Relaxed structures from a DFT study of Ga on Si's site at the C core of the basal 30° Shockley partial in SiC (P63mc)

They can include metastable forms and reference structures, such as a clean host or a free molecule. Learned potentials proposed many of the starting structures, and made any amorphous part.

The defect in the dipole's cell (C448GaSi447, net moment 1 μB), relaxed in r2SCAN:
896
Lattice="19.1785 -20.1684 -0.681 18.2296 20.1684 0.7312 0 0 12.3107" pbc="T T T"
Si 20.818 -2.2 0.129
C 15.385 -0.338 0.076
Si 11.855 0.243 0.057
C 17.269 -17.957 0.193
Si 20.832 -17.331 0.197
C 20.898 -5.354 0.24
Si 19.107 -4.73 0.227
C 19.054 -2.835 0.154
C 24.433 -2.799 0.183
Si 15.493 -2.228 0.192
Si 26.209 -2.136 0.195
C 15.551 -15.435 0.286
C 20.885 -15.441 0.25
Si 19.111 -14.809 0.261
C 19.14 -12.914 0.291
C 24.5 -12.924 0.314
Si 15.585 -12.291 0.326
Si 20.924 -12.289 0.292
C 15.593 -10.407 0.326
C 20.932 -10.398 0.302
Si 17.37 -9.775 0.302
Si 22.713 -9.761 0.323
C 17.365 -7.883 0.284
C 22.707 -7.86 0.316
Si 15.586 -7.267 0.299
Si 20.919 -7.244 0.283
C 15.568 -5.384 0.272
Si 13.788 -4.771 0.32
Si 24.474 -4.695 0.277
C 13.752 -2.886 0.29
C 13.805 -12.906 0.365
C 10.257 -10.393 0.43
C 26.287 -10.4 0.383
Si 12.037 -9.779 0.378
Si 28.07 -9.765 0.45
C 12.034 -7.897 0.359
Si 10.253 -7.292 0.424
Si 26.285 -7.209 0.391
C 10.249 -5.422 0.433
C 26.281 -5.298 0.357
Si 10.253 -2.347 0.378
C 28.066 -7.853 0.476
Si 8.478 -4.79 0.507
Si 29.896 -4.698 0.543
C 31.674 -5.349 0.597
C 8.483 -2.911 0.552
C 29.941 -2.8 0.603
Si 8.646 0.249 0.631
C 3.22 -2.844 0.671
Si 4.997 -2.22 0.659
Si 31.754 -2.191 0.69
C 5.068 -0.325 0.76
C 31.88 -0.297 0.837
Si 3.32 0.315 0.783
Si 35.421 0.321 0.839
Si 30.142 0.344 0.91
C 3.422 2.205 0.876
Si 7.045 2.792 0.942
C 8.841 2.117 0.993
C 30.201 2.242 1.025
Si 33.739 2.845 0.962
C 7.087 4.689 0.997
Si 5.3 5.342 0.965
Si 7.11 7.864 1.04
Si 28.479 2.971 1.142
Si 10.696 5.299 1.119
Si 32.016 5.373 1.07
C 10.688 7.214 1.122
C 12.493 4.68 1.249
C 28.489 4.827 1.163
Si 26.709 5.42 1.24
C 26.707 7.297 1.232
Si 12.471 7.855 1.202
Si 28.487 7.903 1.174
C 12.464 9.755 1.214
Si 24.926 10.399 1.23
C 24.929 12.281 1.228
Si 12.473 12.924 1.247
C 24.997 2.253 1.314
Si 12.517 2.78 1.341
C 23.181 4.753 1.32
Si 16.074 5.346 1.319
Si 21.402 5.372 1.339
C 16.051 7.244 1.278
C 21.383 7.265 1.308
Si 17.826 7.875 1.301
Si 23.153 7.896 1.284
C 17.818 9.765 1.291
C 23.149 9.777 1.267
Si 14.248 10.39 1.26
Si 19.596 10.399 1.293
C 14.253 12.292 1.282
C 19.604 12.293 1.302
Si 17.828 12.915 1.309
Si 23.159 12.909 1.274
C 17.854 14.805 1.342
C 23.175 14.792 1.307
Si 16.082 15.439 1.34
Si 21.411 15.432 1.341
Si 25.073 0.353 1.435
C 14.334 2.184 1.412
C 19.703 2.215 1.422
Si 17.913 2.835 1.418
Si 23.222 2.865 1.369
C 17.863 4.724 1.352
C 16.133 17.334 1.402
Si 17.923 17.964 1.42
C 23.342 -0.297 1.522
Si 19.805 0.32 1.527
C 18.003 19.859 1.498
C 18.057 -0.324 1.564
Si 14.444 0.292 1.591
C 19.929 -17.959 1.722
Si 18.165 -17.329 1.74
C 16.399 -2.851 1.729
C 21.731 -2.823 1.691
Si 18.153 -2.212 1.681
Si 23.502 -2.181 1.686
C 12.654 -0.362 1.696
C 18.214 -15.44 1.794
Si 16.445 -14.806 1.825
Si 21.79 -14.813 1.798
C 21.817 -12.915 1.829
Si 18.251 -12.291 1.835
C 18.26 -10.403 1.84
Si 20.039 -9.768 1.838
C 14.697 -7.886 1.848
C 20.032 -7.873 1.824
Si 18.25 -7.255 1.816
C 18.229 -5.367 1.779
C 23.583 -5.333 1.818
Si 16.445 -4.744 1.792
Si 21.783 -4.718 1.773
C 27.207 -2.72 1.815
Si 12.833 -2.245 1.814
C 16.471 -12.915 1.855
Si 12.923 -12.278 1.915
Si 23.605 -12.291 1.851
C 12.928 -10.401 1.908
C 23.609 -10.395 1.868
Si 14.703 -9.776 1.868
Si 25.393 -9.757 1.913
C 25.388 -7.846 1.919
Si 12.915 -7.275 1.887
Si 23.598 -7.229 1.86
C 12.897 -5.392 1.873
Si 27.192 -4.653 1.902
Si 9.364 -9.777 1.978
C 9.362 -7.902 1.968
Si 7.59 -7.278 2.029
Si 28.966 -7.222 2.033
Si 11.118 -4.772 1.957
C 11.074 -2.85 1.976
C 7.598 -5.403 2.055
C 28.976 -5.316 2.05
Si 5.839 -4.75 2.113
Si 7.662 -2.26 2.134
Si 29.052 -2.159 2.144
Si 32.582 -4.722 2.16
C 5.875 -2.856 2.173
C 32.633 -2.824 2.228
Si 2.348 -2.208 2.222
C 7.812 -0.368 2.219
Si 34.432 -2.201 2.268
C 2.418 -0.313 2.3
Si 0.666 0.319 2.32
Si 6.018 0.29 2.291
Si 27.635 0.55 2.347
C 34.521 -0.306 2.367
Si 32.762 0.329 2.403
C 6.121 2.178 2.448
Si 4.34 2.823 2.433
C 29.274 -0.293 2.455
C 32.844 2.219 2.496
C 4.392 4.715 2.489
Si 9.779 2.729 2.62
Si 31.092 2.861 2.566
C 9.789 4.648 2.623
C 31.124 4.749 2.615
Si 7.999 5.313 2.559
C 8.006 7.225 2.584
C 27.619 2.369 2.704
Si 29.369 5.417 2.695
C 29.376 7.294 2.705
Si 9.791 7.852 2.651
C 9.786 9.758 2.678
Si 11.569 10.395 2.743
Si 25.85 2.918 2.823
C 25.826 4.791 2.797
Si 13.393 5.328 2.79
Si 24.053 5.397 2.843
C 13.374 7.231 2.755
C 18.72 7.255 2.846
C 24.042 7.282 2.821
Si 15.153 7.865 2.806
Si 20.492 7.884 2.844
Si 25.816 7.902 2.778
C 15.144 9.759 2.804
C 20.486 9.77 2.83
C 25.814 9.776 2.761
Si 16.925 10.394 2.828
Si 22.262 10.402 2.811
C 11.569 12.302 2.771
C 16.932 12.291 2.843
C 22.268 12.291 2.815
Si 15.153 12.916 2.83
Si 20.496 12.915 2.842
C 11.604 2.133 2.885
C 22.355 2.23 2.927
Si 15.237 2.821 2.939
Si 20.575 2.847 2.947
C 15.189 4.712 2.859
C 20.526 4.736 2.889
Si 18.743 5.36 2.884
C 15.179 14.808 2.863
C 20.518 14.802 2.874
Si 18.75 15.436 2.891
C 18.796 17.33 2.949
C 26.054 -0.247 2.988
Si 22.446 0.336 3.042
C 17.036 2.204 2.967
C 15.407 -0.339 3.117
C 20.701 -0.312 3.085
Si 17.151 0.308 3.078
C 19.054 -2.836 3.234
Si 20.817 -2.199 3.209
C 17.269 -17.957 3.27
Si 20.834 -17.332 3.273
C 20.886 -15.442 3.327
Si 19.112 -14.809 3.338
C 15.567 -5.382 3.346
C 20.898 -5.354 3.319
Si 19.107 -4.73 3.306
C 13.749 -2.876 3.334
C 24.449 -2.786 3.259
Si 15.496 -2.227 3.254
Si 26.236 -2.117 3.279
Si 11.792 0.251 3.287
C 15.552 -15.435 3.363
C 13.806 -12.906 3.443
C 19.14 -12.914 3.369
C 24.498 -12.921 3.391
Si 15.585 -12.29 3.402
Si 20.924 -12.289 3.369
C 15.593 -10.407 3.401
C 20.932 -10.398 3.38
Si 17.37 -9.774 3.379
Si 22.713 -9.762 3.401
C 12.033 -7.899 3.437
C 17.364 -7.882 3.36
C 22.706 -7.861 3.394
Si 15.585 -7.266 3.376
Si 20.919 -7.244 3.361
C 26.283 -5.298 3.433
Si 13.787 -4.765 3.387
Si 24.48 -4.688 3.354
C 10.256 -10.392 3.509
C 26.287 -10.4 3.461
Si 12.037 -9.779 3.454
Si 28.07 -9.765 3.526
Si 10.254 -7.291 3.493
Si 26.285 -7.209 3.467
C 10.249 -5.421 3.503
C 28.067 -7.853 3.553
Si 8.478 -4.792 3.594
Si 29.894 -4.699 3.625
Si 10.232 -2.32 3.614
C 31.673 -5.349 3.675
C 8.476 -2.918 3.659
C 3.221 -2.843 3.744
C 29.936 -2.802 3.693
Si 5 -2.22 3.73
Si 31.749 -2.187 3.775
C 5.08 -0.325 3.804
Si 3.327 0.314 3.842
C 31.86 -0.293 3.934
Si 8.592 0.264 3.855
Si 35.423 0.321 3.918
Si 30.102 0.352 4.005
C 3.425 2.204 3.951
Si 7.034 2.806 4.025
Si 33.739 2.845 4.039
Si 5.298 5.346 4.043
C 8.81 2.141 4.086
C 30.204 2.24 4.109
C 7.08 4.698 4.075
Si 32.017 5.373 4.147
Si 7.11 7.864 4.117
C 10.218 -0.507 4.162
Si 28.473 2.927 4.228
C 28.485 4.802 4.245
Si 10.699 5.301 4.193
C 10.689 7.215 4.197
C 12.502 4.691 4.32
Si 26.711 5.414 4.318
C 26.708 7.294 4.31
Si 12.472 7.855 4.278
Si 28.486 7.905 4.252
C 12.464 9.756 4.291
C 23.149 9.777 4.345
Si 14.249 10.391 4.337
Si 24.926 10.399 4.308
C 24.93 12.281 4.306
Si 12.472 12.924 4.325
C 24.997 2.262 4.388
Si 12.537 2.797 4.412
Si 23.222 2.866 4.444
C 17.863 4.725 4.43
C 23.18 4.754 4.397
Si 16.074 5.348 4.398
Si 21.402 5.373 4.417
C 16.051 7.245 4.356
C 21.382 7.265 4.385
Si 17.826 7.875 4.379
Si 23.152 7.896 4.361
C 17.818 9.765 4.369
Si 19.596 10.399 4.371
C 14.253 12.292 4.359
C 19.604 12.293 4.38
Si 17.828 12.915 4.387
Si 23.159 12.909 4.35
C 17.854 14.805 4.42
C 23.175 14.793 4.381
Si 16.082 15.438 4.418
Si 21.411 15.432 4.417
Si 25.112 0.37 4.496
C 14.357 2.19 4.482
C 19.703 2.215 4.501
Si 17.914 2.835 4.498
C 16.134 17.334 4.479
Si 17.924 17.964 4.498
C 18.049 -0.322 4.643
C 23.362 -0.288 4.584
Si 14.543 0.294 4.646
Si 19.8 0.32 4.606
C 18.003 19.859 4.578
C 12.854 -0.371 4.721
C 19.933 -17.96 4.8
Si 18.166 -17.33 4.818
Si 21.785 -4.716 4.85
C 16.391 -2.848 4.804
C 21.735 -2.82 4.767
Si 18.148 -2.21 4.758
Si 23.506 -2.173 4.759
C 18.215 -15.44 4.872
Si 16.445 -14.807 4.903
Si 21.787 -14.81 4.876
C 16.47 -12.914 4.933
C 21.816 -12.913 4.906
Si 18.251 -12.291 4.913
Si 23.604 -12.291 4.929
C 18.26 -10.403 4.918
C 23.609 -10.394 4.946
Si 14.708 -9.78 4.945
Si 20.039 -9.768 4.916
C 14.707 -7.898 4.925
C 20.031 -7.873 4.901
Si 18.248 -7.255 4.894
Si 23.598 -7.229 4.936
C 12.93 -5.426 4.946
C 18.226 -5.366 4.856
C 23.584 -5.333 4.892
Si 16.441 -4.742 4.869
C 27.198 -2.73 4.896
Si 12.882 -2.264 4.88
Si 12.924 -12.277 4.992
C 12.929 -10.399 4.986
Si 25.393 -9.756 4.99
C 9.365 -7.892 5.047
C 25.388 -7.845 4.996
Si 12.931 -7.291 4.962
Si 11.158 -4.839 5.027
Si 27.189 -4.656 4.981
C 11.173 -3.008 5.035
Si 9.366 -9.772 5.057
Si 7.589 -7.278 5.108
Si 28.965 -7.223 5.111
C 7.592 -5.404 5.135
C 28.974 -5.32 5.129
Si 5.831 -4.755 5.191
Si 32.584 -4.723 5.237
Si 7.606 -2.248 5.212
Si 29.023 -2.147 5.223
C 5.847 -2.868 5.252
C 32.638 -2.827 5.304
Si 2.356 -2.208 5.3
Si 34.434 -2.201 5.344
C 7.618 -0.354 5.313
C 2.439 -0.312 5.377
C 34.527 -0.306 5.442
Si 0.675 0.318 5.398
Si 5.931 0.307 5.378
C 29.162 -0.262 5.516
Si 32.774 0.331 5.472
C 6.099 2.192 5.527
Si 4.332 2.834 5.512
C 32.848 2.22 5.574
Si 31.096 2.863 5.64
C 4.386 4.723 5.566
Si 8.001 5.315 5.635
Si 9.801 2.744 5.683
C 9.795 4.658 5.699
C 31.126 4.751 5.692
C 8.006 7.227 5.662
Si 9.791 7.854 5.728
C 27.59 2.373 5.778
Si 29.371 5.42 5.764
C 13.373 7.235 5.832
C 29.377 7.295 5.779
C 9.786 9.759 5.755
C 25.816 9.779 5.839
Si 11.569 10.395 5.821
C 11.569 12.302 5.849
C 10.253 -0.509 5.902
C 11.639 2.155 5.936
Si 25.836 2.929 5.898
C 15.187 4.715 5.939
C 25.82 4.798 5.877
Si 13.392 5.334 5.869
Si 24.049 5.4 5.921
C 18.72 7.255 5.924
C 24.041 7.284 5.898
Si 15.153 7.867 5.884
Si 20.493 7.884 5.922
Si 25.817 7.904 5.855
C 15.144 9.76 5.882
C 20.486 9.771 5.908
Si 16.925 10.394 5.906
Si 22.262 10.403 5.889
C 16.932 12.291 5.921
C 22.269 12.293 5.893
Si 15.153 12.915 5.908
Si 20.496 12.916 5.92
C 15.18 14.807 5.94
C 25.947 -0.284 6.045
C 17.035 2.206 6.049
C 22.358 2.23 6.004
Si 15.233 2.824 6.02
Si 20.576 2.847 6.025
C 20.526 4.736 5.967
Si 18.743 5.36 5.963
C 20.52 14.803 5.952
Si 18.751 15.437 5.969
C 18.8 17.332 6.027
Si 22.457 0.336 6.111
Si 27.589 0.554 6.14
C 15.418 -0.333 6.216
C 20.707 -0.311 6.161
Si 11.893 0.262 6.174
Si 17.156 0.31 6.171
C 17.269 -17.957 6.348
C 19.054 -2.834 6.31
C 24.432 -2.799 6.338
Si 15.499 -2.223 6.34
Si 20.818 -2.199 6.285
Si 20.834 -17.332 6.353
C 15.551 -15.435 6.441
C 20.886 -15.441 6.405
Si 19.112 -14.809 6.416
C 19.14 -12.914 6.446
Si 20.924 -12.289 6.447
C 17.364 -7.882 6.439
Si 20.919 -7.244 6.438
C 15.568 -5.382 6.426
C 20.898 -5.353 6.396
Si 19.107 -4.729 6.383
Si 24.474 -4.695 6.432
C 13.755 -2.88 6.422
Si 26.208 -2.136 6.351
C 13.805 -12.905 6.521
C 24.499 -12.923 6.469
Si 15.585 -12.29 6.481
C 15.593 -10.406 6.481
C 20.932 -10.398 6.458
C 26.286 -10.398 6.538
Si 12.037 -9.777 6.533
Si 17.37 -9.774 6.458
Si 22.714 -9.761 6.478
C 12.034 -7.895 6.514
C 22.707 -7.86 6.472
Si 15.585 -7.265 6.454
Si 26.285 -7.209 6.546
C 26.281 -5.297 6.513
Si 13.79 -4.763 6.464
Si 10.258 -2.308 6.505
C 10.257 -10.392 6.585
Si 28.07 -9.764 6.604
C 28.067 -7.853 6.631
Si 10.255 -7.285 6.579
C 10.253 -5.411 6.587
Si 8.484 -4.781 6.66
Si 29.896 -4.698 6.698
C 8.494 -2.901 6.704
C 31.674 -5.349 6.752
C 3.224 -2.843 6.828
C 29.94 -2.801 6.759
Si 5.003 -2.219 6.815
Si 31.754 -2.191 6.846
Si 8.68 0.259 6.757
C 5.079 -0.325 6.915
Si 3.327 0.314 6.939
C 31.88 -0.297 6.993
Si 35.421 0.321 6.995
C 3.425 2.204 7.032
Si 30.142 0.344 7.066
C 8.844 2.128 7.142
Si 7.049 2.795 7.092
Si 33.739 2.845 7.117
Si 5.3 5.342 7.119
C 30.201 2.242 7.181
C 7.085 4.692 7.151
Si 32.017 5.373 7.225
Si 7.109 7.867 7.194
Si 28.479 2.971 7.297
C 28.489 4.827 7.319
Si 10.694 5.308 7.273
C 10.687 7.221 7.276
Si 28.487 7.903 7.329
C 12.496 4.701 7.398
Si 26.709 5.42 7.396
C 16.05 7.246 7.435
C 26.707 7.297 7.388
Si 12.472 7.857 7.357
Si 23.153 7.897 7.44
C 12.464 9.757 7.369
C 17.818 9.765 7.447
C 23.149 9.777 7.423
Si 14.249 10.391 7.415
Si 19.596 10.399 7.448
Si 24.926 10.399 7.386
C 14.254 12.292 7.437
C 24.93 12.282 7.384
Si 12.473 12.924 7.403
Si 23.159 12.91 7.43
C 24.997 2.253 7.469
Si 12.515 2.806 7.486
Si 23.221 2.865 7.525
C 17.862 4.725 7.509
C 23.181 4.753 7.476
Si 16.073 5.348 7.477
Si 21.402 5.372 7.495
C 21.383 7.265 7.463
Si 17.826 7.875 7.457
C 19.604 12.293 7.457
Si 17.828 12.915 7.465
C 17.854 14.805 7.497
C 23.177 14.794 7.463
Si 16.082 15.439 7.495
Si 21.412 15.432 7.498
Si 25.072 0.353 7.591
C 14.336 2.191 7.563
C 19.704 2.216 7.579
Si 17.914 2.836 7.576
C 16.133 17.334 7.557
Si 17.923 17.964 7.576
C 12.738 -0.379 7.735
C 18.058 -0.322 7.724
C 23.342 -0.297 7.679
Si 14.473 0.294 7.716
Si 19.805 0.32 7.686
C 18.002 19.859 7.654
C 21.73 -2.822 7.847
Si 18.151 -2.211 7.837
Si 23.501 -2.181 7.842
C 19.93 -17.959 7.877
Si 18.165 -17.329 7.895
C 18.214 -15.44 7.949
C 18.228 -5.367 7.934
Si 16.444 -4.742 7.946
Si 21.783 -4.717 7.929
C 16.397 -2.849 7.884
Si 12.85 -2.229 7.948
Si 16.445 -14.806 7.98
Si 21.79 -14.813 7.953
C 16.471 -12.914 8.011
C 21.817 -12.915 7.984
Si 18.251 -12.291 7.99
Si 23.604 -12.29 8.006
C 18.261 -10.403 7.995
C 23.609 -10.394 8.023
Si 14.703 -9.774 8.023
Si 20.039 -9.768 7.993
C 14.696 -7.884 8.003
C 20.032 -7.872 7.979
Si 12.915 -7.269 8.04
Si 18.249 -7.254 7.971
Si 23.598 -7.229 8.015
C 12.898 -5.382 8.023
C 23.582 -5.333 7.973
C 27.207 -2.72 7.97
Si 12.924 -12.277 8.07
C 12.928 -10.4 8.063
Si 9.364 -9.776 8.133
Si 25.393 -9.756 8.068
C 9.363 -7.899 8.122
C 25.388 -7.845 8.074
Si 11.121 -4.755 8.108
Si 27.191 -4.653 8.058
C 11.079 -2.816 8.123
Si 7.591 -7.275 8.183
Si 28.966 -7.222 8.188
C 7.602 -5.397 8.209
C 28.976 -5.316 8.206
Si 5.843 -4.747 8.268
Si 32.582 -4.721 8.315
C 5.886 -2.851 8.33
Si 7.678 -2.251 8.286
Si 29.052 -2.159 8.299
C 32.633 -2.824 8.384
Si 2.349 -2.207 8.377
Si 34.432 -2.201 8.423
C 7.848 -0.359 8.372
Si 6.031 0.293 8.444
C 2.42 -0.312 8.454
C 34.521 -0.306 8.522
Si 0.667 0.32 8.475
Si 27.635 0.55 8.502
C 29.274 -0.293 8.61
Si 32.762 0.329 8.558
C 6.126 2.18 8.602
Si 4.342 2.823 8.587
C 4.392 4.716 8.643
C 32.844 2.219 8.652
Si 31.092 2.861 8.722
Si 7.992 5.325 8.713
C 8.002 7.234 8.739
Si 9.773 2.761 8.764
C 9.774 4.673 8.776
C 31.124 4.749 8.77
Si 29.369 5.418 8.85
Si 9.79 7.856 8.806
C 9.786 9.76 8.833
C 27.619 2.369 8.86
Si 13.39 5.332 8.948
C 13.373 7.234 8.912
C 29.376 7.295 8.86
Si 25.817 7.903 8.933
C 25.815 9.777 8.916
Si 11.569 10.395 8.899
C 11.57 12.303 8.926
C 11.572 2.238 9.011
Si 25.85 2.918 8.979
C 15.185 4.712 9.016
C 20.525 4.736 9.046
C 25.826 4.791 8.953
Si 18.743 5.36 9.041
Si 24.053 5.397 8.999
C 18.72 7.255 9.002
C 24.042 7.282 8.976
Si 15.152 7.866 8.962
Si 20.492 7.884 9
C 15.144 9.76 8.96
C 20.486 9.771 8.985
Si 16.925 10.394 8.983
Si 22.262 10.403 8.967
C 16.932 12.292 8.998
C 22.268 12.292 8.97
Si 15.153 12.916 8.986
Si 20.496 12.915 8.997
C 15.179 14.808 9.018
C 20.518 14.803 9.03
Si 18.75 15.436 9.046
C 26.054 -0.247 9.144
C 17.031 2.204 9.124
C 22.354 2.23 9.083
Si 15.229 2.819 9.094
Si 20.574 2.847 9.104
C 18.797 17.331 9.104
C 20.699 -0.312 9.244
Si 17.144 0.309 9.238
Si 22.445 0.335 9.199
C 15.396 -0.338 9.275
C 17.269 -17.957 9.425
Si 20.834 -17.332 9.428
C 19.051 -2.835 9.391
C 24.449 -2.786 9.414
Si 15.492 -2.226 9.41
Si 20.815 -2.199 9.365
Si 26.236 -2.117 9.434
Ga 11.827 0.276 9.364
C 15.552 -15.435 9.518
C 20.886 -15.441 9.483
Si 19.112 -14.809 9.493
C 19.14 -12.914 9.524
C 24.497 -12.919 9.547
Si 20.924 -12.289 9.524
C 20.932 -10.398 9.535
Si 17.37 -9.774 9.534
C 17.364 -7.882 9.515
C 22.706 -7.861 9.55
Si 15.585 -7.265 9.531
Si 20.919 -7.244 9.516
C 15.566 -5.38 9.501
C 20.897 -5.354 9.475
Si 13.787 -4.762 9.539
Si 19.106 -4.73 9.462
Si 24.48 -4.688 9.509
C 13.745 -2.873 9.487
C 13.806 -12.905 9.598
Si 15.585 -12.29 9.557
C 15.593 -10.406 9.555
C 26.286 -10.398 9.617
Si 12.037 -9.777 9.609
Si 22.713 -9.762 9.556
C 12.035 -7.896 9.591
Si 10.255 -7.29 9.645
Si 26.285 -7.209 9.623
C 26.283 -5.298 9.589
C 10.256 -10.391 9.663
Si 28.07 -9.764 9.682
C 28.067 -7.852 9.708
C 10.253 -5.417 9.655
C 31.673 -5.349 9.83
Si 8.483 -4.792 9.75
Si 29.894 -4.699 9.781
C 8.483 -2.909 9.818
C 29.936 -2.802 9.849
Si 10.259 -2.334 9.788
C 3.223 -2.842 9.898
Si 5.002 -2.218 9.884
Si 31.749 -2.187 9.93
C 5.083 -0.323 9.955
Si 3.327 0.314 9.994
Si 8.576 0.297 10.025
C 31.86 -0.293 10.089
Si 35.422 0.321 10.072
C 3.426 2.204 10.106
Si 30.102 0.352 10.161
C 8.81 2.158 10.24
Si 7.029 2.815 10.18
Si 33.739 2.845 10.194
C 7.077 4.704 10.231
Si 5.295 5.348 10.199
C 30.204 2.24 10.265
Si 10.694 5.305 10.348
Si 32.018 5.373 10.302
Si 7.108 7.867 10.273
Si 28.473 2.927 10.384
C 28.485 4.802 10.4
C 10.687 7.218 10.354
Si 12.471 7.855 10.435
Si 28.486 7.905 10.407
C 12.464 9.756 10.447
C 10.111 -0.575 10.522
C 24.997 2.262 10.543
C 12.498 4.696 10.481
Si 26.711 5.415 10.474
C 16.05 7.244 10.513
C 21.383 7.265 10.541
C 26.709 7.294 10.465
Si 17.826 7.875 10.534
Si 23.153 7.897 10.517
C 17.817 9.765 10.524
C 23.149 9.777 10.5
Si 14.248 10.391 10.493
Si 19.596 10.399 10.526
Si 24.926 10.4 10.462
C 14.253 12.292 10.515
C 19.604 12.293 10.535
C 24.93 12.283 10.459
Si 12.472 12.924 10.48
Si 17.828 12.915 10.543
Si 23.159 12.91 10.505
C 23.177 14.794 10.535
C 14.335 2.181 10.635
Si 12.512 2.799 10.559
Si 23.222 2.866 10.599
C 17.861 4.724 10.586
C 23.18 4.754 10.553
Si 16.071 5.346 10.554
Si 21.403 5.373 10.572
C 17.854 14.805 10.575
Si 16.082 15.438 10.573
Si 21.412 15.433 10.572
C 16.134 17.334 10.634
C 23.363 -0.288 10.739
Si 25.112 0.37 10.651
C 19.7 2.215 10.658
Si 17.91 2.833 10.653
Si 17.923 17.964 10.653
C 18.003 19.859 10.732
C 18.039 -0.322 10.803
Si 14.508 0.285 10.8
Si 19.794 0.319 10.764
C 21.735 -2.82 10.922
Si 18.143 -2.211 10.916
Si 23.506 -2.173 10.914
C 19.932 -17.96 10.955
Si 18.166 -17.33 10.973
C 18.215 -15.44 11.027
Si 21.786 -14.809 11.032
Si 18.247 -7.255 11.049
C 18.224 -5.366 11.012
C 23.584 -5.334 11.047
Si 16.438 -4.742 11.025
Si 21.785 -4.716 11.005
C 16.385 -2.847 10.964
C 12.838 -0.436 10.971
Si 16.445 -14.806 11.058
C 16.47 -12.914 11.088
C 21.815 -12.912 11.062
Si 12.924 -12.277 11.147
Si 18.251 -12.291 11.068
Si 23.604 -12.291 11.085
C 12.929 -10.399 11.141
C 18.26 -10.403 11.073
C 23.609 -10.394 11.102
Si 14.708 -9.781 11.101
Si 20.038 -9.768 11.071
Si 25.393 -9.756 11.146
C 14.708 -7.899 11.08
C 20.031 -7.872 11.057
Si 12.933 -7.293 11.118
Si 23.598 -7.229 11.091
C 12.933 -5.427 11.103
Si 27.189 -4.656 11.136
C 27.198 -2.73 11.051
Si 12.884 -2.293 11.055
Si 9.366 -9.773 11.211
C 9.366 -7.892 11.2
C 25.388 -7.845 11.152
Si 11.159 -4.853 11.187
C 11.175 -3.03 11.209
Si 7.589 -7.279 11.261
Si 28.965 -7.223 11.266
C 7.592 -5.405 11.288
C 28.974 -5.32 11.284
Si 5.83 -4.755 11.346
Si 32.584 -4.723 11.392
C 5.846 -2.867 11.408
Si 7.603 -2.246 11.371
Si 29.023 -2.147 11.378
C 32.638 -2.827 11.459
Si 2.355 -2.208 11.454
Si 34.434 -2.201 11.5
C 2.438 -0.312 11.53
C 7.6 -0.347 11.479
Si 5.915 0.313 11.535
C 34.528 -0.306 11.597
Si 0.674 0.318 11.552
Si 32.774 0.331 11.627
C 29.162 -0.262 11.671
C 6.096 2.196 11.683
C 32.848 2.22 11.729
Si 4.328 2.837 11.668
C 4.384 4.725 11.722
Si 9.795 2.743 11.844
Si 31.096 2.863 11.796
C 31.126 4.751 11.847
Si 8 5.315 11.792
C 8.006 7.226 11.817
C 27.59 2.373 11.933
C 9.793 4.655 11.856
Si 29.371 5.42 11.919
C 29.377 7.296 11.934
Si 9.791 7.853 11.884
C 9.786 9.759 11.911
C 25.82 4.798 12.032
Si 13.389 5.327 12.028
C 13.372 7.231 11.991
Si 15.152 7.865 12.04
Si 25.817 7.904 12.01
C 15.143 9.759 12.038
C 25.816 9.779 11.993
Si 11.569 10.395 11.977
Si 22.262 10.403 12.044
C 11.569 12.302 12.004
C 22.269 12.293 12.047
C 10.209 -0.545 12.112
C 11.625 2.138 12.098
Si 25.836 2.929 12.054
C 15.184 4.708 12.095
C 20.526 4.735 12.122
Si 18.744 5.359 12.117
Si 24.05 5.4 12.076
C 18.72 7.254 12.079
C 24.041 7.285 12.053
Si 20.493 7.884 12.077
C 20.486 9.771 12.063
Si 16.925 10.394 12.061
C 16.932 12.291 12.076
Si 15.153 12.915 12.064
Si 20.496 12.916 12.075
C 15.18 14.807 12.096
C 20.52 14.803 12.107
Si 18.751 15.437 12.123
C 25.947 -0.284 12.2
C 17.027 2.203 12.204
C 22.358 2.23 12.159
Si 15.223 2.815 12.172
Si 20.576 2.846 12.18
C 18.8 17.332 12.182
C 20.707 -0.312 12.315
Si 17.138 0.309 12.33
Si 22.456 0.336 12.265
Si 27.59 0.554 12.296
